Relaxed structures: F-43m SiGe(110) on F-43m InSb(110)

3 cells of SiGe(110) on 2 of InSb(110), with [1-1-2] along [001]; the film is strained by −3.6% and −3.6% in the plane and +2.6% along its normal. The learned potential PET-MAD placed the film on the substrate, for up to three pairs of terminations. DFT then relaxed up to 6 Å on each side of the interface, with the rest of the substrate held and the rest of the film rigid, and the same atoms of each slab alone.

The strained slab of F-43m SiGe(110) alone (Ge36H6Si36), relaxed in r2SCAN+rVV10:
78
Lattice="0 6.5275 0 -9.2313 0 0 0 0 38.4" pbc="T T F"
Ge -8.36 2.051 7.382
Ge -2.205 4.227 7.382
Ge -5.282 6.403 7.382
Si -7.495 0.006 8.241
Si -1.341 2.181 8.241
Si -4.418 4.357 8.241
Si -4.746 0.636 9.666
Si -7.823 2.812 9.666
Si -1.669 4.987 9.666
Ge -2.379 0.727 9.787
Ge -5.456 2.903 9.787
Ge -8.533 5.079 9.787
Ge -8.527 1.826 11.743
Ge -2.373 4.002 11.743
Ge -5.45 6.178 11.743
Si -1.64 1.767 11.799
Si -4.717 3.942 11.799
Si -7.794 6.118 11.799
Si -4.725 0.675 13.78
Ge -2.389 0.718 13.78
Si -7.803 2.851 13.78
Ge -5.466 2.894 13.78
Si -1.648 5.026 13.78
Ge -8.543 5.07 13.78
Ge -8.543 1.806 15.787
Si -1.648 1.763 15.787
Si -4.725 3.938 15.787
Ge -2.389 3.982 15.787
Si -7.803 6.114 15.787
Ge -5.466 6.158 15.787
Si -4.725 0.675 17.794
Ge -2.389 0.718 17.794
Si -7.803 2.851 17.794
Ge -5.466 2.894 17.794
Si -1.648 5.026 17.794
Ge -8.543 5.07 17.794
Ge -8.543 1.806 19.801
Si -1.648 1.763 19.801
Si -4.725 3.938 19.801
Ge -2.389 3.982 19.801
Si -7.803 6.114 19.801
Ge -5.466 6.158 19.801
Si -4.725 0.675 21.808
Ge -2.389 0.718 21.808
Si -7.803 2.851 21.808
Ge -5.466 2.894 21.808
Si -1.648 5.026 21.808
Ge -8.543 5.07 21.808
Ge -8.543 1.806 23.815
Si -1.648 1.763 23.815
Si -4.725 3.938 23.815
Ge -2.389 3.982 23.815
Si -7.803 6.114 23.815
Ge -5.466 6.158 23.815
Si -4.724 0.676 25.817
Ge -2.386 0.717 25.815
Si -7.801 2.852 25.817
Ge -5.463 2.893 25.815
Si -1.647 5.027 25.817
Ge -8.54 5.069 25.815
Ge -8.536 1.808 27.818
Si -1.649 1.758 27.821
Si -4.726 3.934 27.821
Ge -2.382 3.984 27.818
Si -7.803 6.11 27.821
Ge -5.459 6.16 27.818
Si -4.726 0.675 29.822
Ge -2.393 0.711 29.812
Si -7.803 2.851 29.822
Ge -5.47 2.887 29.812
Si -1.649 5.027 29.822
Ge -8.547 5.063 29.812
H -1.843 1.492 31.015
H -8.35 2.082 30.977
H -4.92 3.668 31.015
H -2.195 4.258 30.977
H -7.997 5.844 31.015
H -5.272 6.434 30.977
